Relaxed structures: AgAlO2

In AgAlO2, one Al atom in 16 was replaced by Co or As. All runs used one cell of 64 atoms, in which the atoms and the lattice relaxed.

AgAlO2 (R-3m), relaxed in r2SCAN+rVV10:
{"group": "R-3m", "cell": {"a": 2.87, "c": 18.35}, "sites": [["Ag", "3a", 0, 0, 0], ["Al", "3b", 0, 0, 0.5], ["O", "6c", 0, 0, 0.1146]]}

Co substituting for Al in AgAlO2 (R-3m), 1 in 16, relaxed in HSE06:
{"group": "R-3m", "cell": {"a": 11.546, "c": 18.327}, "sites": [["Ag", "3a", 0, 0, 0], ["Ag", "9e", 0, 0.5, 0], ["Ag", "18f", 0, 0.2501, 0], ["Ag", "18h", 0.0831, 0.1662, 0.6665], ["Al", "9d", 0, 0.5, 0.5], ["Al", "18g", 0, 0.2497, 0.5], ["Al", "18h", 0.0834, 0.1667, 0.1667], ["Co", "3b", 0, 0, 0.5], ["O", "6c", 0, 0, 0.1147], ["O", "18h", 0, 0.5, 0.1146], ["O", "18h", 0.0834, 0.1667, 0.7813], ["O", "18h", 0.0836, 0.1671, 0.5519], ["O", "36i", 0.0001, 0.2502, 0.1146]]}

Co substituting for Al in AgAlO2 (R-3m), 1 in 16, relaxed in PBEsol:
{"group": "R-3m", "cell": {"a": 11.513, "c": 18.292}, "sites": [["Ag", "3a", 0, 0, 0], ["Ag", "9e", 0, 0.5, 0], ["Ag", "18f", 0, 0.2503, 0], ["Ag", "18h", 0.083, 0.1661, 0.6666], ["Al", "9d", 0, 0.5, 0.5], ["Al", "18g", 0, 0.2494, 0.5], ["Al", "18h", 0.0834, 0.1668, 0.1666], ["Co", "3b", 0, 0, 0.5], ["O", "6c", 0, 0, 0.1142], ["O", "18h", 0.0002, 0.5001, 0.1145], ["O", "18h", 0.0831, 0.1663, 0.5524], ["O", "18h", 0.0834, 0.1667, 0.7811], ["O", "36i", 0.0003, 0.2504, 0.1142]]}

Co substituting for Al in AgAlO2 (R-3m), 1 in 16, relaxed in r2SCAN:
{"group": "R-3m", "cell": {"a": 11.513, "c": 18.395}, "sites": [["Ag", "3a", 0, 0, 0], ["Ag", "9e", 0, 0.5, 0], ["Ag", "18f", 0, 0.2502, 0], ["Ag", "18h", 0.0831, 0.1662, 0.6666], ["Al", "9d", 0, 0.5, 0.5], ["Al", "18g", 0, 0.2497, 0.5], ["Al", "18h", 0.0834, 0.1667, 0.1667], ["Co", "3b", 0, 0, 0.5], ["O", "6c", 0, 0, 0.1147], ["O", "18h", 0.0001, 0.5, 0.1148], ["O", "18h", 0.0833, 0.1667, 0.7815], ["O", "18h", 0.0838, 0.1675, 0.5521], ["O", "36i", 0.0001, 0.2502, 0.1147]]}

Co substituting for Al in AgAlO2 (R-3m), 1 in 16, relaxed in r2SCAN+rVV10:
{"group": "R-3m", "cell": {"a": 11.472, "c": 18.354}, "sites": [["Ag", "3a", 0, 0, 0], ["Ag", "9e", 0, 0.5, 0], ["Ag", "18f", 0, 0.2502, 0], ["Ag", "18h", 0.0831, 0.1661, 0.6666], ["Al", "9d", 0, 0.5, 0.5], ["Al", "18g", 0, 0.2497, 0.5], ["Al", "18h", 0.0834, 0.1667, 0.1666], ["Co", "3b", 0, 0, 0.5], ["O", "6c", 0, 0, 0.1145], ["O", "18h", 0.0001, 0.5001, 0.1147], ["O", "18h", 0.0833, 0.1667, 0.7814], ["O", "18h", 0.0837, 0.1674, 0.5522], ["O", "36i", 0.0001, 0.2502, 0.1145]]}

Co substituting for Al in AgAlO2 (R-3m), 1 in 16, relaxed in HISS:
{"group": "R-3m", "cell": {"a": 11.507, "c": 18.247}, "sites": [["Ag", "3a", 0, 0, 0], ["Ag", "9e", 0, 0.5, 0], ["Ag", "18f", 0, 0.2501, 0], ["Ag", "18h", 0.0831, 0.1662, 0.6665], ["Al", "9d", 0, 0.5, 0.5], ["Al", "18g", 0, 0.2497, 0.5], ["Al", "18h", 0.0834, 0.1667, 0.1667], ["Co", "3b", 0, 0, 0.5], ["O", "6c", 0, 0, 0.1146], ["O", "18h", 0, 0.5, 0.8855], ["O", "18h", 0.0834, 0.1667, 0.7812], ["O", "18h", 0.0835, 0.1669, 0.5519], ["O", "36i", 0.0002, 0.2501, 0.1146]]}

As substituting for Al in AgAlO2 (R-3m), 1 in 16, relaxed in HSE06:
{"group": "R-3m", "cell": {"a": 11.639, "c": 18.366}, "sites": [["Ag", "3a", 0, 0, 0], ["Ag", "9e", 0, 0.5, 0], ["Ag", "18f", 0, 0.2495, 0], ["Ag", "18h", 0.0843, 0.1686, 0.6679], ["Al", "9d", 0, 0.5, 0.5], ["Al", "18g", 0, 0.2549, 0.5], ["Al", "18h", 0.0829, 0.1658, 0.1666], ["As", "3b", 0, 0, 0.5], ["O", "6c", 0, 0, 0.1146], ["O", "18h", 0.0014, 0.5007, 0.8856], ["O", "18h", 0.0829, 0.1657, 0.7817], ["O", "18h", 0.0915, 0.1831, 0.5541], ["O", "36i", 0.0021, 0.2498, 0.885]]}

As substituting for Al in AgAlO2 (R-3m), 1 in 16, relaxed in PBEsol:
{"group": "R-3m", "cell": {"a": 11.608, "c": 18.327}, "sites": [["Ag", "3a", 0, 0, 0], ["Ag", "9e", 0, 0.5, 0], ["Ag", "18f", 0, 0.2495, 0], ["Ag", "18h", 0.0843, 0.1687, 0.668], ["Al", "9d", 0, 0.5, 0.5], ["Al", "18g", 0, 0.2546, 0.5], ["Al", "18h", 0.083, 0.1659, 0.1665], ["As", "3b", 0, 0, 0.5], ["O", "6c", 0, 0, 0.1141], ["O", "18h", 0.001, 0.5005, 0.8858], ["O", "18h", 0.0829, 0.1657, 0.7814], ["O", "18h", 0.0915, 0.1829, 0.5547], ["O", "36i", 0.002, 0.2498, 0.8854]]}

As substituting for Al in AgAlO2 (R-3m), 1 in 16, relaxed in r2SCAN:
{"group": "R-3m", "cell": {"a": 11.604, "c": 18.435}, "sites": [["Ag", "3a", 0, 0, 0], ["Ag", "9e", 0, 0.5, 0], ["Ag", "18f", 0, 0.2495, 0], ["Ag", "18h", 0.0843, 0.1686, 0.668], ["Al", "9d", 0, 0.5, 0.5], ["Al", "18g", 0, 0.2548, 0.5], ["Al", "18h", 0.0829, 0.1658, 0.1665], ["As", "3b", 0, 0, 0.5], ["O", "6c", 0, 0, 0.1146], ["O", "18h", 0.0012, 0.5006, 0.8854], ["O", "18h", 0.0829, 0.1657, 0.7818], ["O", "18h", 0.0917, 0.1834, 0.5542], ["O", "36i", 0.0021, 0.2498, 0.8849]]}

As substituting for Al in AgAlO2 (R-3m), 1 in 16, relaxed in r2SCAN+rVV10:
{"group": "R-3m", "cell": {"a": 11.563, "c": 18.395}, "sites": [["Ag", "3a", 0, 0, 0], ["Ag", "9e", 0, 0.5, 0], ["Ag", "18f", 0, 0.2496, 0], ["Ag", "18h", 0.0842, 0.1685, 0.6681], ["Al", "9d", 0, 0.5, 0.5], ["Al", "18g", 0, 0.2548, 0.5], ["Al", "18h", 0.0829, 0.1658, 0.1665], ["As", "3b", 0, 0, 0.5], ["O", "6c", 0, 0, 0.1144], ["O", "18h", 0.0011, 0.5006, 0.8855], ["O", "18h", 0.0829, 0.1657, 0.7817], ["O", "18h", 0.0917, 0.1833, 0.5544], ["O", "36i", 0.0021, 0.2498, 0.8851]]}

As substituting for Al in AgAlO2 (R-3m), 1 in 16, relaxed in HISS:
{"group": "R-3m", "cell": {"a": 11.602, "c": 18.28}, "sites": [["Ag", "3a", 0, 0, 0], ["Ag", "9e", 0, 0.5, 0], ["Ag", "18f", 0, 0.2495, 0], ["Ag", "18h", 0.0843, 0.1685, 0.6678], ["Al", "9d", 0, 0.5, 0.5], ["Al", "18g", 0, 0.255, 0.5], ["Al", "18h", 0.0829, 0.1657, 0.1667], ["As", "3b", 0, 0, 0.5], ["O", "6c", 0, 0, 0.1145], ["O", "18h", 0.0016, 0.5008, 0.8858], ["O", "18h", 0.0829, 0.1657, 0.7815], ["O", "18h", 0.0916, 0.1833, 0.554], ["O", "36i", 0.0021, 0.2498, 0.8851]]}
